Relaxed structures from a DFT study of an O vacancy holding one H in amorphous InGaZnO4 (cooled at 270 K/ps)

They can include metastable forms and reference structures, such as a clean host or a free molecule. Learned potentials proposed many of the starting structures, and made any amorphous part.

A periodic cell (Ga24HIn24O95Zn24, charge -1), relaxed in HSE06:
168
Lattice="13.0612 0 0 0 13.0612 0 0 0 13.0612" pbc="T T T"
In 2.196 12.021 0.048
O 2.121 4.221 0.221
O 9.48 6.022 0.21
In 3.944 9.177 0.165
Ga 1.261 2.482 0.262
O 10.494 0.037 0.433
Ga 6.445 3.981 0.529
In 7.524 7.04 0.463
O 10.708 10.094 0.504
O 12.514 1.843 0.584
Ga 11.621 11.659 0.624
O 8.509 8.847 0.855
In 11.413 6.093 1.002
O 3.934 11.15 0.985
O 5.758 8.552 1.196
O 7.691 12.03 1.29
O 7.848 3.927 1.736
O 5.086 4.007 1.756
O 11.866 7.907 1.764
Ga 11.441 1.019 1.923
In 6.957 10.162 1.869
In 5.538 12.902 1.902
O 1.883 12.673 2.001
O 1.63 2.689 2.151
In 3.099 4.391 2.231
O 11.363 4.443 2.167
In 10.065 9.043 2.247
O 11.974 12.26 2.4
Zn 9.584 3.636 2.534
O 6.907 6.647 2.512
Zn 8.488 0.099 2.616
O 4.229 1.308 2.562
O 9.756 1.611 2.587
O 3.439 8.448 2.587
Ga 2.453 1.168 2.739
O 1.135 10.092 2.677
O 1.394 5.429 2.837
Ga 5.158 7.587 2.757
Zn 6.585 4.794 2.975
Ga 12.948 8.825 2.956
In 3.517 10.496 2.988
In 0.032 3.824 3.133
O 5.544 11.156 3.069
O 6.809 0.768 3.416
O 4.205 6.11 3.447
O 8.338 9.919 3.404
O 12.238 1.839 3.486
In 0.781 11.909 3.566
O 9.604 7.635 3.844
O 11.461 9.697 3.771
In 2.3 7.073 3.933
Zn 7.748 7.888 3.937
Zn 4.893 2.462 4.025
O 3.327 3.621 4.335
O 0.418 7.763 4.313
O 5.912 8.392 4.253
Zn 11.032 11.566 4.328
O 9.358 12.525 4.332
O 1.67 0.803 4.382
O 9.667 3.645 4.642
In 9.796 1.493 4.747
O 6.194 4.034 4.686
O 2.811 11.284 4.749
Ga 10.475 8.63 5.12
Ga 6.558 0.579 5.235
Ga 13.024 1.458 5.196
O 0.06 3.57 5.245
O 12.594 12.49 5.158
In 8.157 10.878 5.256
In 4.591 5.265 5.394
O 4.811 1.108 5.479
Zn 7.933 3.733 5.572
O 2.487 5.851 5.746
O 2.741 8.463 5.793
O 7.964 1.701 5.87
Zn 11.212 3.817 5.929
O 10.067 10.291 5.872
In 3.015 0.194 5.961
In 2.046 3.77 6.068
Zn 13.048 8.133 6.136
Ga 5.698 8.616 6.068
O 11.311 1.712 6.185
O 11.242 7.465 6.22
O 6.892 12.134 6.231
O 7.552 9.012 6.276
Ga 2.965 10.18 6.454
O 4.831 10.131 6.625
O 1.524 1.701 6.703
O 5.246 6.919 6.667
Zn 0.012 11.707 6.875
O 1.914 11.78 7.007
O 4.102 4.074 7.095
Ga 2.558 7.139 7.089
O 12.577 9.821 7.248
O 7.731 4.494 7.327
O 10.714 4.686 7.588
O 0.842 7.358 7.7
Zn 10.772 10.675 7.72
Zn 5.665 11.529 7.686
Zn 5.969 3.874 7.793
Zn 7.954 1.38 7.857
Zn 10.872 6.684 7.882
Ga 8.188 8.735 8.009
O 4.092 12.841 7.998
O 1.396 4.098 8.15
O 6.206 2.018 8.201
O 11.824 12.328 8.223
In 10.967 1.19 8.294
O 9.156 0.014 8.417
H 3.315 6.628 8.405
O 9.112 7.224 8.443
O 2.667 9.745 8.37
Ga 1.229 2.112 8.531
Ga 9.098 4.368 8.533
Zn 5.418 6.848 8.624
O 9.189 10.131 8.645
O 12.488 2.535 8.733
Zn 12.504 4.466 8.732
Ga 4.687 1.322 8.815
In 0.73 9.099 8.81
O 9.323 2.562 8.906
O 6.582 8.524 8.881
In 3.264 4.518 9.065
In 2.456 11.757 9.092
O 3.163 2.374 9.303
O 5.365 4.903 9.377
O 1.331 0.527 9.542
O 11.832 6.101 9.539
O 6.337 11.559 9.509
In 8.379 11.724 9.742
O 0.62 10.924 9.979
Zn 12.693 12.638 10.052
O 8.566 5.078 10.256
Zn 8.968 7.085 10.345
O 4.933 7.32 10.467
O 5.028 0.944 10.585
O 11.355 0.839 10.684
Zn 9.416 1.728 10.706
Ga 6.191 8.648 10.688
Zn 6.601 4.815 10.827
O 2.381 5.46 10.767
O 0.197 8.473 10.775
Zn 2.828 1.11 10.906
Ga 12.026 7.145 11.009
O 3.143 12.087 11.06
O 8.046 0.506 11.269
In 5.185 11.868 11.257
O 10.432 8.003 11.365
O 7.755 8.071 11.533
O 0.376 3.149 11.612
Ga 0.596 10.057 11.637
O 8.905 10.909 11.566
Ga 6.429 1.324 11.73
O 5.366 9.887 11.751
Ga 11.868 2.14 11.912
O 10.253 2.998 11.908
Ga 1.059 4.853 11.922
In 3.631 6.708 11.925
O 6.686 3.08 12.006
Zn 9.446 4.642 11.999
O 12.677 5.988 12.346
Ga 9.439 9.316 12.278
O 6.357 5.589 12.622
O 2.08 9.892 12.618
O 0.007 11.572 12.559
O 2.25 1.083 12.702
Zn 8.807 12.438 12.792
O 5.704 0.106 12.899

A periodic cell (Ga24HIn24O95Zn24, charge +1), relaxed in r2SCAN:
168
Lattice="13.0612 0 0 0 13.0612 0 0 0 13.0612" pbc="T T T"
In 2.181 12.228 0.01
Ga 1.283 2.623 0.227
O 2.161 4.328 0.195
O 9.472 6.005 0.321
O 10.664 13.04 0.352
O 12.566 1.902 0.536
In 7.514 7.025 0.527
O 10.682 10.099 0.532
Ga 6.471 3.929 0.599
O 3.439 10.728 0.628
Ga 11.746 11.563 0.646
O 8.451 8.882 0.853
In 11.437 6.126 1.036
O 5.633 8.43 1.161
O 7.713 12.121 1.237
In 6.862 10.199 1.599
O 7.842 3.864 1.842
O 5.115 4.035 1.831
O 11.792 7.952 1.834
In 5.656 0.016 1.947
Ga 11.497 1.034 1.859
O 1.679 2.715 2.123
O 2.142 12.645 2.059
O 11.373 4.442 2.175
In 3.112 4.455 2.207
In 9.989 9.111 2.295
O 12.074 12.293 2.367
O 9.802 1.611 2.524
Zn 9.613 3.659 2.514
Zn 8.575 0.076 2.588
O 4.302 1.433 2.604
O 6.876 6.687 2.587
O 5.324 11.159 2.647
O 3.344 8.387 2.728
O 1.063 10.11 2.716
In 3.304 10.473 2.702
Ga 2.529 1.233 2.778
Ga 5.074 7.601 2.804
O 1.386 5.441 2.878
Zn 6.617 4.831 3.035
Ga 12.878 8.841 3.029
In 0.047 3.82 3.131
O 8.142 9.995 3.323
O 6.911 0.738 3.489
O 12.269 1.835 3.463
O 4.188 6.082 3.497
In 0.796 11.989 3.545
O 11.406 9.752 3.843
O 9.514 7.754 3.919
Zn 7.662 7.989 3.911
In 2.243 7.068 4.035
Zn 4.897 2.547 4.078
O 5.825 8.403 4.336
O 9.39 12.554 4.317
O 1.687 0.841 4.39
O 3.277 3.628 4.39
O 0.324 7.736 4.364
Zn 11.049 11.598 4.434
O 2.846 11.331 4.627
In 9.781 1.536 4.711
O 9.646 3.683 4.658
O 6.208 4.049 4.755
Ga 13.005 1.481 5.206
Ga 10.391 8.719 5.211
In 8.086 10.963 5.175
O 12.62 12.538 5.175
Ga 6.545 0.679 5.294
O 0.028 3.568 5.266
In 4.526 5.206 5.385
O 4.794 1.181 5.528
Zn 7.948 3.793 5.64
O 7.975 1.763 5.929
Zn 11.2 3.821 5.939
O 2.479 5.882 5.878
O 2.67 8.435 5.902
O 9.958 10.396 5.913
In 2.999 0.212 6.006
In 1.986 3.784 6.103
Ga 5.686 8.728 6.117
Ga 2.956 10.205 6.124
O 11.288 1.724 6.184
Zn 12.918 8.071 6.154
O 6.822 12.178 6.229
O 11.07 7.519 6.338
O 7.483 9.15 6.382
O 1.508 1.673 6.746
O 4.712 10.134 6.739
O 5.452 6.901 6.76
Zn 0.04 11.723 6.853
O 1.967 11.554 7.043
O 4.15 4.101 7.147
O 12.434 9.896 7.108
Ga 2.432 7.153 7.311
O 7.682 4.625 7.44
H 4.725 6.943 7.425
O 10.644 4.642 7.598
Zn 10.624 10.925 7.712
Zn 5.62 11.595 7.677
Zn 5.944 3.777 7.842
O 0.659 7.384 7.761
Zn 7.97 1.235 7.862
Zn 10.684 6.629 7.921
O 4.029 12.864 8.003
Ga 8.121 8.854 8.104
O 6.245 1.951 8.224
O 1.392 4.125 8.16
O 11.897 12.381 8.217
In 10.982 1.219 8.295
O 9.215 12.93 8.332
Zn 6.825 6.373 8.365
O 8.803 7.135 8.427
Ga 1.241 2.168 8.57
Ga 9.114 4.257 8.618
In 0.413 9.241 8.746
Ga 4.664 1.345 8.81
O 12.489 2.58 8.759
Zn 12.511 4.512 8.766
O 9.238 10.09 8.778
O 9.27 2.453 8.934
O 2.533 9.501 8.89
O 6.522 8.364 8.965
In 3.299 4.689 9.052
In 2.45 11.677 9.144
O 3.222 2.493 9.324
O 5.549 5.091 9.347
O 6.312 11.508 9.47
O 1.401 0.559 9.551
O 11.645 6.052 9.563
In 8.354 11.733 9.8
In 2.96 7.741 10.082
O 0.58 11.005 10.075
Zn 12.718 12.708 10.051
O 8.575 5.019 10.286
Zn 8.97 6.994 10.405
O 5.009 0.909 10.575
O 2.205 5.746 10.564
O 12.946 8.57 10.645
O 11.388 0.893 10.679
Zn 9.42 1.713 10.793
Ga 6.248 8.657 10.772
Zn 2.868 1.193 10.873
Zn 6.556 4.771 10.917
Ga 11.953 7.108 11.014
O 3.129 12.02 11.104
O 4.705 7.733 11.201
O 8.034 0.467 11.272
In 5.19 11.869 11.262
O 10.357 7.925 11.418
O 0.422 3.288 11.578
O 7.771 7.996 11.564
Ga 0.783 9.882 11.602
O 8.946 10.904 11.589
Ga 6.406 1.291 11.758
O 2.259 8.826 11.834
Ga 11.927 2.255 11.857
O 10.261 3.028 11.909
Ga 1.148 5.032 11.895
O 5.825 10.062 11.959
O 6.68 3.032 12.05
Zn 9.405 4.648 12.102
Ga 9.434 9.294 12.286
O 12.699 6.069 12.372
O 2.271 1.208 12.659
O 6.532 5.499 12.678
In 4.108 8.99 12.842
O 0.301 11.211 12.808
Zn 8.937 12.423 12.803
O 5.576 0.142 12.935

A periodic cell (Ga24HIn24O95Zn24, charge +1), relaxed in HSE06:
168
Lattice="13.0612 0 0 0 13.0612 0 0 0 13.0612" pbc="T T T"
In 2.172 12.226 0.008
Ga 1.276 2.624 0.227
O 2.144 4.332 0.204
O 9.487 6.009 0.316
O 10.664 13.027 0.369
O 12.559 1.908 0.542
In 7.532 7.026 0.529
O 10.68 10.094 0.543
Ga 6.47 3.937 0.602
O 3.385 10.703 0.631
Ga 11.749 11.555 0.651
O 8.448 8.884 0.864
In 11.44 6.124 1.032
O 5.615 8.464 1.17
O 7.715 12.101 1.253
In 6.866 10.196 1.648
O 7.832 3.87 1.85
O 5.097 4.057 1.807
O 11.794 7.939 1.84
In 5.649 0.014 1.944
Ga 11.502 1.027 1.864
O 2.133 12.657 2.048
O 1.69 2.719 2.119
In 3.107 4.457 2.203
O 11.382 4.459 2.187
In 9.994 9.093 2.289
O 12.083 12.29 2.367
Zn 9.613 3.654 2.528
Zn 8.573 0.07 2.599
O 4.304 1.431 2.603
O 9.815 1.603 2.551
O 6.864 6.696 2.567
O 5.299 11.165 2.618
O 1.054 10.117 2.72
In 3.292 10.459 2.698
Ga 2.532 1.233 2.772
Ga 5.066 7.61 2.807
O 3.338 8.386 2.766
O 1.397 5.43 2.895
Zn 6.583 4.837 3.024
Ga 12.879 8.84 3.026
In 0.052 3.82 3.125
O 8.149 9.987 3.343
O 12.3 1.837 3.445
O 6.902 0.715 3.484
O 4.191 6.084 3.504
In 0.806 11.994 3.533
O 11.397 9.744 3.828
O 9.518 7.747 3.907
Zn 7.663 7.974 3.899
In 2.243 7.06 4.043
Zn 4.875 2.535 4.101
O 5.832 8.398 4.337
O 9.394 12.548 4.331
O 1.698 0.832 4.386
O 3.271 3.632 4.404
O 0.341 7.754 4.364
Zn 11.06 11.595 4.422
O 2.847 11.322 4.618
In 9.761 1.526 4.726
O 9.634 3.665 4.668
O 6.192 4.059 4.752
Ga 13.007 1.478 5.186
Ga 10.393 8.71 5.192
In 8.11 10.951 5.19
O 12.637 12.531 5.164
Ga 6.543 0.652 5.286
O 0.029 3.563 5.254
In 4.512 5.204 5.384
O 4.793 1.147 5.521
Zn 7.927 3.785 5.638
O 7.959 1.749 5.925
Zn 11.195 3.812 5.933
O 2.477 5.886 5.879
O 2.664 8.44 5.917
O 9.974 10.38 5.909
In 2.993 0.209 6.006
In 1.974 3.795 6.098
Ga 5.694 8.728 6.112
Ga 2.966 10.206 6.115
O 11.286 1.714 6.166
Zn 12.927 8.076 6.16
O 6.829 12.156 6.211
O 11.08 7.535 6.332
O 7.486 9.148 6.388
O 1.518 1.678 6.729
O 4.717 10.128 6.731
O 5.449 6.909 6.76
Zn 0.051 11.73 6.855
O 1.983 11.556 7.04
O 4.146 4.125 7.15
O 12.455 9.901 7.141
Ga 2.435 7.156 7.314
O 7.681 4.622 7.442
H 4.738 6.95 7.433
O 10.646 4.648 7.593
Zn 10.662 10.87 7.72
Zn 5.621 11.595 7.672
O 0.668 7.395 7.766
Zn 7.965 1.265 7.874
Zn 5.934 3.785 7.859
Zn 10.684 6.632 7.91
O 4.028 12.865 8.01
O 1.395 4.116 8.15
Ga 8.12 8.856 8.107
O 6.228 1.957 8.224
O 11.888 12.387 8.206
In 10.98 1.218 8.283
Zn 6.826 6.371 8.359
O 8.808 7.144 8.428
O 9.206 12.969 8.378
Ga 1.243 2.162 8.549
Ga 9.116 4.27 8.615
O 12.492 2.567 8.731
Ga 4.66 1.341 8.82
Zn 12.504 4.504 8.767
In 0.447 9.236 8.758
O 9.226 10.106 8.765
O 9.287 2.472 8.926
O 2.548 9.505 8.913
In 3.289 4.685 9.047
O 6.534 8.36 8.976
In 2.455 11.674 9.146
O 3.224 2.495 9.32
O 5.544 5.096 9.353
O 1.41 0.559 9.529
O 6.327 11.55 9.465
O 11.65 6.06 9.562
In 8.36 11.737 9.803
Zn 12.725 12.716 10.03
In 2.978 7.725 10.083
O 0.593 11.009 10.074
O 8.575 5.03 10.28
Zn 8.965 7.009 10.407
O 5.012 0.919 10.585
O 2.211 5.731 10.566
O 12.932 8.588 10.642
O 11.403 0.904 10.683
Zn 9.439 1.703 10.778
Ga 6.239 8.64 10.777
Zn 2.859 1.19 10.87
Zn 6.546 4.766 10.923
Ga 11.95 7.12 11.01
O 3.134 12.03 11.102
O 4.702 7.718 11.214
In 5.191 11.886 11.242
O 8.039 0.48 11.289
O 10.355 7.936 11.418
O 0.406 3.301 11.595
O 7.766 8.005 11.575
Ga 0.793 9.881 11.596
O 8.952 10.903 11.582
Ga 6.411 1.291 11.767
O 2.263 8.816 11.819
Ga 11.919 2.26 11.87
O 10.255 3.026 11.913
Ga 1.145 5.037 11.9
O 5.778 10.065 11.904
O 6.648 3.033 12.062
Zn 9.398 4.648 12.094
Ga 9.433 9.299 12.292
O 12.697 6.082 12.37
O 2.242 1.2 12.65
O 6.568 5.501 12.682
In 4.108 9.007 12.825
O 0.3 11.205 12.804
Zn 8.93 12.415 12.81
O 5.593 0.129 12.935

A periodic cell (Ga24HIn24O95Zn24, charge +1), relaxed in r2SCAN:
168
Lattice="13.0612 0 0 0 13.0612 0 0 0 13.0612" pbc="T T T"
Ga 1.275 2.621 0.249
O 2.131 4.326 0.221
O 9.479 5.974 0.338
O 10.668 13.034 0.328
O 12.578 1.871 0.54
In 7.544 7.014 0.547
O 10.699 10.085 0.517
O 3.307 10.65 0.548
Ga 6.487 3.949 0.579
Ga 11.747 11.558 0.606
O 8.469 8.874 0.854
In 11.438 6.119 1.044
O 5.646 8.405 1.133
O 7.731 12.11 1.209
In 6.87 10.193 1.565
O 7.839 3.856 1.843
O 5.117 4.073 1.792
O 11.808 7.946 1.834
In 5.691 0.043 1.937
Ga 11.5 1.014 1.856
O 2.188 12.646 2.04
O 1.693 2.702 2.139
In 3.126 4.445 2.226
O 11.385 4.416 2.162
In 10 9.117 2.296
O 12.108 12.287 2.315
O 9.807 1.567 2.523
Zn 9.615 3.627 2.506
O 5.285 11.164 2.511
O 4.344 1.457 2.639
O 6.886 6.693 2.609
In 3.291 10.464 2.632
Zn 8.614 13.049 2.6
O 3.337 8.373 2.666
O 1.077 10.13 2.716
Ga 2.573 1.231 2.775
Ga 5.083 7.607 2.79
O 1.396 5.417 2.898
Zn 6.607 4.829 3.031
Ga 12.905 8.84 3.014
In 0.048 3.802 3.139
O 8.158 10.008 3.299
O 6.954 0.663 3.488
O 12.277 1.81 3.47
O 4.206 6.093 3.513
In 0.793 12.021 3.506
O 11.436 9.733 3.838
O 9.514 7.748 3.915
Zn 7.657 8.017 3.923
In 2.274 7.049 4.011
Zn 4.91 2.567 4.137
O 0.379 7.748 4.345
O 5.806 8.531 4.262
O 9.422 12.499 4.344
O 1.7 0.837 4.374
O 3.296 3.652 4.419
Zn 11.066 11.539 4.513
O 9.673 3.639 4.634
O 2.918 11.386 4.562
In 9.804 1.494 4.707
O 6.206 4.037 4.745
Ga 13.017 1.48 5.217
Ga 10.472 8.638 5.195
In 8.106 10.889 5.196
O 12.643 12.515 5.172
Ga 6.572 0.626 5.285
O 0.041 3.554 5.273
In 4.582 5.268 5.441
O 4.832 1.169 5.542
Zn 7.965 3.747 5.603
O 7.992 1.705 5.909
Zn 11.194 3.81 5.943
O 2.492 5.905 5.904
O 2.678 8.486 5.866
O 9.985 10.3 5.919
In 3.021 0.234 5.976
Ga 2.994 10.255 6
In 2.003 3.807 6.1
Ga 5.634 8.65 6.078
O 11.303 1.699 6.191
Zn 0.004 8.061 6.165
O 6.788 12.097 6.189
O 11.241 7.44 6.266
O 7.442 9.086 6.36
O 1.501 1.644 6.736
O 5.214 6.945 6.68
O 4.664 10.06 6.837
Zn 0.056 11.718 6.857
O 1.997 11.541 7.019
O 12.474 9.877 7.117
O 4.149 4.103 7.186
Ga 2.654 7.185 7.271
O 7.733 4.522 7.361
O 10.688 4.655 7.601
Zn 10.64 10.831 7.724
Zn 5.649 11.558 7.677
Zn 5.994 3.9 7.835
O 0.883 7.499 7.797
Zn 7.983 1.34 7.876
Zn 10.786 6.654 7.9
O 4.067 12.894 7.975
Ga 8.132 8.744 8.057
O 6.263 2.05 8.246
O 1.38 4.081 8.154
O 11.881 12.324 8.226
In 10.961 1.185 8.296
H 3.573 9.57 8.331
O 9.18 12.975 8.334
O 9.012 7.195 8.444
Ga 1.204 2.14 8.548
Zn 5.719 6.732 8.531
Ga 9.1 4.318 8.574
O 9.154 10.105 8.705
Ga 4.714 1.369 8.791
O 12.467 2.542 8.761
Zn 12.474 4.461 8.776
In 0.463 9.266 8.757
O 9.307 2.501 8.939
O 6.508 8.43 9.003
O 2.877 9.68 9.012
In 3.256 4.553 9.098
In 2.493 11.851 9.114
O 3.207 2.421 9.322
O 5.41 5.071 9.445
O 11.778 6.08 9.533
O 6.289 11.488 9.49
O 1.356 0.567 9.568
In 8.345 11.731 9.771
O 0.716 10.967 10.017
Zn 12.713 12.651 10.042
In 3.019 7.58 10.091
O 8.592 5.026 10.286
Zn 8.963 7.013 10.358
O 5.046 0.928 10.558
O 2.212 5.646 10.589
O 12.917 8.623 10.637
O 11.395 0.844 10.683
Zn 9.417 1.735 10.77
Ga 6.303 8.738 10.827
Zn 2.908 1.228 10.902
Zn 6.638 4.795 10.89
Ga 11.971 7.116 11.01
O 3.142 12.101 11.103
O 4.781 7.733 11.189
O 8.046 0.468 11.256
In 5.194 11.897 11.279
O 10.371 7.884 11.444
O 0.41 3.26 11.583
O 7.816 8.033 11.566
Ga 0.84 9.86 11.599
O 8.964 10.891 11.558
Ga 6.436 1.313 11.744
O 2.282 8.738 11.749
Ga 11.926 2.207 11.861
O 10.276 3.01 11.917
Ga 1.113 4.999 11.914
O 6.715 3.053 12.031
O 5.828 10.101 12.021
Zn 9.432 4.646 12.083
Ga 9.444 9.277 12.27
O 12.707 6.079 12.377
O 2.294 1.235 12.674
O 6.557 5.52 12.66
O 0.299 11.226 12.729
In 4.11 8.949 12.832
Zn 8.946 12.417 12.771
O 5.584 0.185 12.93
In 2.167 12.257 13.051

A periodic cell (Ga24HIn24O95Zn24, charge +1), relaxed in HSE06:
168
Lattice="13.0612 0 0 0 13.0612 0 0 0 13.0612" pbc="T T T"
Ga 1.269 2.619 0.249
O 2.118 4.326 0.227
O 9.501 5.984 0.329
O 10.668 13.021 0.345
O 12.57 1.881 0.548
O 10.698 10.08 0.529
Ga 6.488 3.959 0.58
In 7.568 7.015 0.551
O 3.267 10.63 0.558
Ga 11.75 11.551 0.612
O 8.469 8.877 0.866
In 11.447 6.118 1.041
O 5.636 8.442 1.145
O 7.734 12.087 1.226
In 6.878 10.189 1.626
O 7.835 3.866 1.845
O 5.103 4.092 1.769
O 11.815 7.934 1.843
In 5.681 0.038 1.932
Ga 11.505 1.009 1.861
O 2.181 12.653 2.03
O 1.705 2.705 2.135
In 3.124 4.444 2.22
O 11.396 4.436 2.177
In 10.009 9.098 2.292
O 12.117 12.286 2.314
O 9.821 1.559 2.55
Zn 9.617 3.624 2.523
O 5.266 11.169 2.493
O 4.345 1.456 2.633
O 6.879 6.701 2.591
In 3.283 10.454 2.634
Zn 8.61 13.05 2.61
O 3.335 8.375 2.7
O 1.071 10.136 2.728
Ga 2.575 1.23 2.767
Ga 5.079 7.617 2.791
O 1.41 5.407 2.906
Zn 6.58 4.834 3.019
Ga 12.909 8.839 3.017
In 0.057 3.802 3.133
O 8.172 9.997 3.323
O 6.941 0.65 3.479
O 12.309 1.815 3.453
O 4.21 6.097 3.513
In 0.801 12.027 3.496
O 11.43 9.725 3.826
O 9.523 7.74 3.908
Zn 7.663 7.999 3.917
In 2.276 7.04 4.01
Zn 4.891 2.558 4.154
O 0.398 7.76 4.345
O 5.816 8.53 4.259
O 1.71 0.828 4.367
O 3.292 3.659 4.431
O 9.421 12.495 4.357
Zn 11.072 11.536 4.501
O 9.661 3.62 4.643
O 2.922 11.38 4.558
In 9.784 1.484 4.723
O 6.192 4.048 4.74
Ga 13.02 1.48 5.198
Ga 10.48 8.63 5.182
In 8.128 10.874 5.215
O 12.656 12.508 5.16
Ga 6.569 0.601 5.274
O 0.045 3.554 5.261
In 4.572 5.268 5.436
O 4.829 1.136 5.53
Zn 7.943 3.738 5.604
O 7.977 1.69 5.905
Zn 11.19 3.803 5.935
O 2.491 5.913 5.901
O 2.673 8.498 5.876
O 10 10.285 5.915
In 3.014 0.233 5.973
Ga 3 10.262 5.999
In 1.995 3.82 6.096
Ga 5.636 8.654 6.069
O 11.301 1.69 6.172
Zn 0.018 8.054 6.173
O 6.796 12.077 6.171
O 11.254 7.452 6.264
O 7.44 9.079 6.368
O 1.51 1.65 6.715
O 5.191 6.955 6.66
O 4.667 10.059 6.83
Zn 0.058 11.72 6.856
O 2.006 11.553 7.013
O 4.145 4.132 7.189
O 12.492 9.877 7.151
Ga 2.669 7.196 7.261
O 7.735 4.506 7.365
O 10.689 4.657 7.597
Zn 10.665 10.784 7.732
Zn 5.649 11.562 7.669
O 0.91 7.505 7.805
Zn 7.98 1.365 7.884
Zn 5.988 3.91 7.858
Zn 10.783 6.653 7.892
O 4.062 12.897 7.981
O 1.387 4.071 8.144
Ga 8.118 8.742 8.066
O 6.247 2.054 8.248
O 11.871 12.329 8.217
In 10.96 1.184 8.282
H 3.562 9.571 8.326
O 9.024 7.215 8.45
O 9.174 13.009 8.377
Ga 1.206 2.132 8.523
Zn 5.618 6.761 8.533
Ga 9.102 4.324 8.572
O 12.471 2.529 8.731
O 9.133 10.12 8.687
Ga 4.713 1.362 8.804
Zn 12.47 4.453 8.772
In 0.504 9.263 8.764
O 9.325 2.513 8.933
O 6.503 8.417 9.017
O 2.87 9.69 9.003
In 3.251 4.535 9.099
In 2.495 11.853 9.114
O 3.207 2.418 9.319
O 1.364 0.564 9.545
O 5.39 5.076 9.453
O 11.782 6.081 9.534
O 6.304 11.544 9.479
In 8.351 11.734 9.774
O 0.724 10.968 10.016
Zn 12.716 12.662 10.021
In 3.027 7.557 10.116
O 8.59 5.034 10.281
Zn 8.966 7.023 10.361
O 5.045 0.94 10.572
O 2.217 5.627 10.59
O 12.93 8.623 10.629
O 11.409 0.857 10.688
Zn 9.436 1.722 10.757
Ga 6.294 8.709 10.836
Zn 2.901 1.221 10.901
Zn 6.627 4.798 10.892
Ga 11.972 7.125 11.003
O 3.147 12.105 11.101
O 4.778 7.707 11.218
O 8.049 0.48 11.275
In 5.199 11.913 11.257
O 10.378 7.904 11.436
O 8.975 10.892 11.55
O 0.395 3.271 11.598
O 7.819 8.041 11.577
Ga 0.846 9.859 11.594
O 2.294 8.744 11.736
Ga 6.44 1.315 11.755
Ga 11.917 2.214 11.875
O 10.268 3.007 11.922
Ga 1.11 5 11.919
O 6.681 3.057 12.04
O 5.78 10.1 11.957
Zn 9.425 4.646 12.075
Ga 9.444 9.283 12.276
O 12.708 6.09 12.375
O 2.262 1.222 12.665
O 6.597 5.526 12.665
O 0.302 11.216 12.73
In 4.119 8.972 12.822
Zn 8.938 12.408 12.779
O 5.602 0.17 12.93
In 2.164 12.25 13.05
